Relaxed structures from a DFT study of HCO adsorbed on Mo(110) precovered with 8.9 Cl per nm²

They can include metastable forms and reference structures, such as a clean host or a free molecule. Learned potentials proposed many of the starting structures, and made any amorphous part.

A slab (CCl10HMo64O), relaxed in rev-vdW-DF2 with the first 32 atoms held:
77
Lattice="10.9074 0 0 -3.6358 10.2836 0 0 0 22.5" pbc="T T F"
Mo 0 0 6
Mo 2.727 0 6
Mo 5.454 0 6
Mo 8.181 0 6
Mo -0.909 2.571 6
Mo 1.818 2.571 6
Mo 4.545 2.571 6
Mo 7.272 2.571 6
Mo -1.818 5.142 6
Mo 0.909 5.142 6
Mo 3.636 5.142 6
Mo 6.363 5.142 6
Mo -2.727 7.713 6
Mo 0 7.713 6
Mo 2.727 7.713 6
Mo 5.454 7.713 6
Mo 0.909 1.285 8.226
Mo 3.636 1.285 8.226
Mo 6.363 1.285 8.226
Mo 9.089 1.285 8.226
Mo 0 3.856 8.226
Mo 2.727 3.856 8.226
Mo 5.454 3.856 8.226
Mo 8.181 3.856 8.226
Mo -0.909 6.427 8.226
Mo 1.818 6.427 8.226
Mo 4.545 6.427 8.226
Mo 7.272 6.427 8.226
Mo -1.818 8.998 8.226
Mo 0.909 8.998 8.226
Mo 3.636 8.998 8.226
Mo 6.363 8.998 8.226
Mo 1.836 2.562 10.446
Mo 4.55 2.569 10.428
Mo 6.356 5.134 10.378
Mo -1.819 5.166 10.393
Mo 8.169 7.707 10.422
Mo -0.913 10.277 10.352
Mo 5.446 0.005 10.509
Mo -0.899 2.559 10.492
Mo 7.275 2.577 10.451
Mo 3.648 5.139 10.486
Mo 0.92 5.154 10.495
Mo -0.015 7.72 10.488
Mo 5.467 7.701 10.484
Mo 4.562 10.257 10.505
Mo 7.266 10.277 10.47
Mo 2.724 7.718 10.561
Mo -0.071 3.954 12.549
Mo 7.271 6.23 12.534
Mo -1.733 9.121 12.509
Mo 3.504 1.171 12.575
Mo 0.922 1.333 12.65
Mo 8.273 3.82 12.621
Mo 5.549 3.911 12.612
Mo 1.795 6.441 12.639
Mo 6.375 1.247 12.664
Mo 9.055 1.304 12.683
Mo 2.845 3.817 12.727
Mo -0.932 6.453 12.679
Mo 6.454 8.937 12.73
Mo 3.67 8.997 12.653
Mo 4.575 6.364 12.798
Mo 0.922 8.996 12.907
O 5.509 2.488 14.106
C 4.113 2.597 14.059
Cl -2.708 7.682 14.346
Cl 1.065 3.107 14.544
Cl 10.409 0.373 14.58
Cl 6.118 5.321 14.611
Cl 3.018 5.53 14.601
Cl 4.924 8.15 14.619
Cl 2.503 9.966 14.635
Cl -0.646 10.105 14.611
Cl 0.447 7.125 14.657
Cl 8.42 2.777 14.795
H 3.728 2.656 15.092

A slab (CCl10HMo64O), relaxed in rev-vdW-DF2 with the first 32 atoms held:
77
Lattice="10.9074 0 0 -3.6358 10.2836 0 0 0 22.5" pbc="T T F"
Mo 0 0 6
Mo 2.727 0 6
Mo 5.454 0 6
Mo 8.181 0 6
Mo -0.909 2.571 6
Mo 1.818 2.571 6
Mo 4.545 2.571 6
Mo 7.272 2.571 6
Mo -1.818 5.142 6
Mo 0.909 5.142 6
Mo 3.636 5.142 6
Mo 6.363 5.142 6
Mo -2.727 7.713 6
Mo 0 7.713 6
Mo 2.727 7.713 6
Mo 5.454 7.713 6
Mo 0.909 1.285 8.226
Mo 3.636 1.285 8.226
Mo 6.363 1.285 8.226
Mo 9.089 1.285 8.226
Mo 0 3.856 8.226
Mo 2.727 3.856 8.226
Mo 5.454 3.856 8.226
Mo 8.181 3.856 8.226
Mo -0.909 6.427 8.226
Mo 1.818 6.427 8.226
Mo 4.545 6.427 8.226
Mo 7.272 6.427 8.226
Mo -1.818 8.998 8.226
Mo 0.909 8.998 8.226
Mo 3.636 8.998 8.226
Mo 6.363 8.998 8.226
Mo 2.73 0.015 10.426
Mo 1.835 2.554 10.401
Mo 4.562 2.557 10.38
Mo 3.636 5.137 10.429
Mo 6.356 5.137 10.425
Mo 5.453 7.699 10.444
Mo 8.177 7.704 10.354
Mo 0.015 -0.001 10.457
Mo 5.455 0.006 10.488
Mo 8.168 0.009 10.537
Mo 7.272 2.582 10.505
Mo 9.978 2.582 10.492
Mo 9.073 5.149 10.487
Mo 0.873 5.173 10.499
Mo -0.019 7.72 10.506
Mo 2.729 7.713 10.534
Mo 5.401 3.769 12.52
Mo 2.687 3.922 12.547
Mo 7.33 6.517 12.51
Mo 9.119 1.287 12.624
Mo 3.669 1.415 12.629
Mo 0.087 3.779 12.568
Mo 1.84 6.41 12.632
Mo -1.877 8.891 12.563
Mo 3.668 8.964 12.649
Mo 0.914 1.339 12.686
Mo 4.576 6.376 12.74
Mo 6.357 9.01 12.67
Mo 0.865 9.169 12.749
Mo 6.318 1.258 12.836
Mo 8.14 3.925 12.768
Mo -0.927 6.447 12.837
C -0.815 10.008 14.051
O 2.347 1.046 14.164
Cl 6.509 5.065 14.422
Cl 10.46 0.401 14.575
Cl 7.942 2.155 14.605
Cl 4.857 2.396 14.618
Cl -0.964 4.558 14.626
Cl 3.057 5.295 14.6
Cl 0.668 7.319 14.594
Cl -2.473 7.523 14.599
Cl 4.986 8.018 14.616
Cl 2.454 9.807 14.65
H -0.603 9.627 15.065

A slab (CCl10HMo64O), relaxed in rev-vdW-DF2 with the first 32 atoms held:
77
Lattice="10.9074 0 0 -3.6358 10.2836 0 0 0 22.5" pbc="T T F"
Mo 0 0 6
Mo 2.727 0 6
Mo 5.454 0 6
Mo 8.181 0 6
Mo -0.909 2.571 6
Mo 1.818 2.571 6
Mo 4.545 2.571 6
Mo 7.272 2.571 6
Mo -1.818 5.142 6
Mo 0.909 5.142 6
Mo 3.636 5.142 6
Mo 6.363 5.142 6
Mo -2.727 7.713 6
Mo 0 7.713 6
Mo 2.727 7.713 6
Mo 5.454 7.713 6
Mo 0.909 1.285 8.226
Mo 3.636 1.285 8.226
Mo 6.363 1.285 8.226
Mo 9.089 1.285 8.226
Mo 0 3.856 8.226
Mo 2.727 3.856 8.226
Mo 5.454 3.856 8.226
Mo 8.181 3.856 8.226
Mo -0.909 6.427 8.226
Mo 1.818 6.427 8.226
Mo 4.545 6.427 8.226
Mo 7.272 6.427 8.226
Mo -1.818 8.998 8.226
Mo 0.909 8.998 8.226
Mo 3.636 8.998 8.226
Mo 6.363 8.998 8.226
Mo 4.55 2.59 10.408
Mo 7.273 2.554 10.396
Mo 6.362 5.134 10.442
Mo 9.09 5.13 10.401
Mo 8.166 7.687 10.39
Mo -0.891 10.28 10.428
Mo 1.8 10.282 10.396
Mo 10.897 0.009 10.533
Mo -0.912 2.576 10.496
Mo 1.793 2.598 10.511
Mo 0.897 5.146 10.504
Mo 3.628 5.154 10.535
Mo 0.002 7.729 10.452
Mo 2.718 7.709 10.474
Mo 5.446 7.715 10.53
Mo 4.554 10.281 10.473
Mo 6.415 1.303 12.468
Mo 8.175 3.849 12.51
Mo -0.952 6.406 12.528
Mo 1.016 1.26 12.62
Mo 2.739 3.859 12.63
Mo 4.56 6.414 12.634
Mo 6.388 9.001 12.646
Mo 3.647 1.379 12.66
Mo 5.458 3.822 12.707
Mo 7.29 6.463 12.652
Mo -1.889 8.97 12.682
Mo 0.951 9.079 12.653
Mo 3.516 9.053 12.677
Mo -0.071 3.839 12.84
Mo 1.759 6.508 12.784
Mo 9.067 1.355 12.865
C 2.451 0.091 14.112
O 3.864 0.028 14.201
Cl 0.217 7.517 14.516
Cl 7.321 2.319 14.557
Cl 4.032 2.915 14.617
Cl 1.547 4.708 14.606
Cl -1.635 4.916 14.557
Cl 5.901 5.49 14.558
Cl 3.348 7.326 14.602
Cl 7.718 8.098 14.639
Cl 5.08 9.825 14.575
Cl -0.158 2.004 14.663
H 2.029 0.332 15.1

A slab (Cl10Mo64), relaxed in rev-vdW-DF2 with the first 32 atoms held:
74
Lattice="10.9074 0 0 -3.6358 10.2836 0 0 0 22.5" pbc="T T F"
Mo 0 0 6
Mo 2.727 0 6
Mo 5.454 0 6
Mo 8.181 0 6
Mo -0.909 2.571 6
Mo 1.818 2.571 6
Mo 4.545 2.571 6
Mo 7.272 2.571 6
Mo -1.818 5.142 6
Mo 0.909 5.142 6
Mo 3.636 5.142 6
Mo 6.363 5.142 6
Mo -2.727 7.713 6
Mo 0 7.713 6
Mo 2.727 7.713 6
Mo 5.454 7.713 6
Mo 0.909 1.285 8.226
Mo 3.636 1.285 8.226
Mo 6.363 1.285 8.226
Mo 9.089 1.285 8.226
Mo 0 3.856 8.226
Mo 2.727 3.856 8.226
Mo 5.454 3.856 8.226
Mo 8.181 3.856 8.226
Mo -0.909 6.427 8.226
Mo 1.818 6.427 8.226
Mo 4.545 6.427 8.226
Mo 7.272 6.427 8.226
Mo -1.818 8.998 8.226
Mo 0.909 8.998 8.226
Mo 3.636 8.998 8.226
Mo 6.363 8.998 8.226
Mo 2.726 0.017 10.422
Mo 5.451 0.002 10.398
Mo 1.831 2.562 10.414
Mo 4.528 2.566 10.423
Mo 7.266 2.575 10.429
Mo 6.348 5.142 10.424
Mo 9.078 5.15 10.43
Mo -2.732 7.727 10.424
Mo -0.006 7.716 10.429
Mo 10.9 0 10.491
Mo 9.998 2.566 10.498
Mo 0.916 5.143 10.498
Mo 3.634 5.15 10.491
Mo 5.456 7.711 10.529
Mo 2.748 7.698 10.552
Mo 4.567 10.268 10.553
Mo 3.661 1.268 12.537
Mo 5.487 3.866 12.504
Mo -1.818 8.965 12.504
Mo 6.277 1.31 12.638
Mo 9.077 1.322 12.632
Mo 0.08 3.801 12.59
Mo 8.229 3.92 12.646
Mo -0.95 6.361 12.644
Mo 1.779 6.427 12.633
Mo 7.261 6.438 12.597
Mo 0.858 9.071 12.639
Mo 0.912 1.341 12.703
Mo 2.674 3.837 12.704
Mo 3.593 9.028 12.653
Mo 4.574 6.378 12.871
Mo 6.42 8.991 12.875
Cl 7.679 2.265 14.513
Cl 0.424 7.431 14.513
Cl 10.392 0.612 14.627
Cl 2.625 2.006 14.615
Cl -1.079 4.618 14.604
Cl 6.071 5.198 14.574
Cl 2.89 5.427 14.626
Cl 8.032 7.969 14.575
Cl 2.177 10.03 14.585
Cl 4.777 8.191 14.663
